Relaxed structures from a DFT study of NH3 adsorbed on fluorinated bixbyite In2O3(111), with 3.4 bridging F per nm²

They can include metastable forms and reference structures, such as a clean host or a free molecule. Learned potentials proposed many of the starting structures, and made any amorphous part.

A slab (F12H3In48NO66), relaxed in r2SCAN+rVV10 with the first 43 atoms held:
130
Lattice="14.3236 0 0 -7.1618 12.4046 0 0 0 26" pbc="T T F"
F 4.151 0.143 5.001
F 12.12 3.526 5
F 5.206 8.733 5
F -0.077 6.39 5.285
F 1.662 9.144 5.285
F -1.592 9.274 5.285
O 3.451 6.006 5.653
O -3.689 6.41 5.653
O 0.231 12.391 5.653
O 8.844 3.03 5.839
O 5.36 3.228 5.839
O 7.274 6.145 5.839
O 10.521 0.148 5.889
O 2.026 3.216 5.889
O 8.93 9.039 5.889
In -1.907 5.341 6.19
In 3.485 8.084 6.189
In -1.586 11.382 6.19
In 3.672 1.929 6.34
In 7.034 1.99 6.258
In 10.812 2.217 6.339
In 9.079 5.097 6.258
In 5.365 5.315 6.258
In 6.994 8.256 6.339
In -0.003 8.269 6.433
In 1.715 5.209 6.535
In -3.512 8.311 6.535
In 1.789 11.287 6.535
In 0.351 2.24 6.654
In -5.401 10.977 6.654
In 5.042 11.591 6.654
O 1.878 0.639 6.799
O 12.827 1.309 6.797
O 6.772 10.455 6.797
O -0.246 4.362 7.107
O 3.502 10.012 7.106
O -3.265 10.432 7.107
O 5.278 0.785 7.202
O 11.001 4.179 7.202
O 5.2 7.438 7.201
O -1.668 7.31 7.318
O 1.661 7.307 7.317
O -0.001 10.191 7.318
O 7.31 2.24 8.332
O 5.451 4.938 8.324
O 8.71 5.203 8.325
O 10.553 1.843 8.535
O 3.48 2.337 8.536
O 7.447 8.22 8.533
O 1.927 4.872 8.713
O -3.909 8.289 8.707
O 1.97 11.646 8.705
O 0.295 2.03 8.839
O -5.562 11.135 8.833
O 5.263 11.651 8.834
In 2.058 0.866 9.148
In 12.543 1.353 9.148
In 5.419 1.283 9.209
In 10.49 4.047 9.204
In 5.573 7.065 9.201
In 6.88 10.185 9.153
In -0.004 4.153 9.337
In -3.581 10.327 9.309
In 3.576 10.338 9.305
In 7.157 4.129 9.368
In 8.757 1.202 9.465
In 3.822 4.214 9.458
In 1.773 6.915 9.482
In 8.898 6.98 9.454
In -2.059 7.386 9.48
In 0.273 10.485 9.467
O -0.305 6.246 9.833
O 1.897 9.03 9.77
O -1.603 9.529 9.787
O -1.928 3.392 9.921
O 5.182 9.04 9.931
O -3.262 12.368 9.928
O 6.873 0.038 10.128
O 10.82 5.934 10.107
O 3.778 6.416 10.103
O 5.591 3.04 10.381
O 8.885 3.322 10.382
O 6.993 6.029 10.376
O 1.66 0.957 11.29
O 12.649 0.961 11.3
O 7.163 10.481 11.299
O 9.116 0.838 11.466
O 3.313 4.081 11.462
O 9.01 7.481 11.457
O -3.893 10.212 11.514
O 3.627 10.661 11.51
O 0.237 3.938 11.566
O 1.544 6.961 11.768
O -1.898 7.625 11.834
O 0.38 10.193 11.832
In 2.123 9.073 11.948
In -1.768 9.684 11.965
In -1.74 3.057 12.08
In -0.36 6.06 12.08
In 5.366 9.405 12.099
In -3.663 12.34 12.092
In 14.318 0 12.167
In 7.328 -0.001 12.319
In 3.532 6.06 12.279
In 10.611 6.331 12.299
In 10.831 0.175 12.445
In 1.893 2.901 12.425
In 8.738 9.296 12.444
In 8.95 2.95 12.463
In 5.233 3.159 12.459
In 7.268 6.285 12.455
O -2.119 5.018 12.71
O 3.805 8.134 12.764
O -1.778 11.614 12.753
O 7.044 2.104 12.878
O 8.927 5.043 12.879
O 5.458 5.231 12.87
O 3.666 1.831 12.998
O 10.875 2.235 13.024
O 6.917 8.306 13.013
F -5.561 11.407 13.328
F 5.494 11.506 13.328
F 0.084 1.855 13.351
F 1.946 11.905 13.646
F 2.269 4.686 13.72
F -4.165 8.129 13.651
N 0.054 6.2 14.325
H 0.898 5.628 14.445
H 0.217 7.111 14.737
H -0.728 5.766 14.803
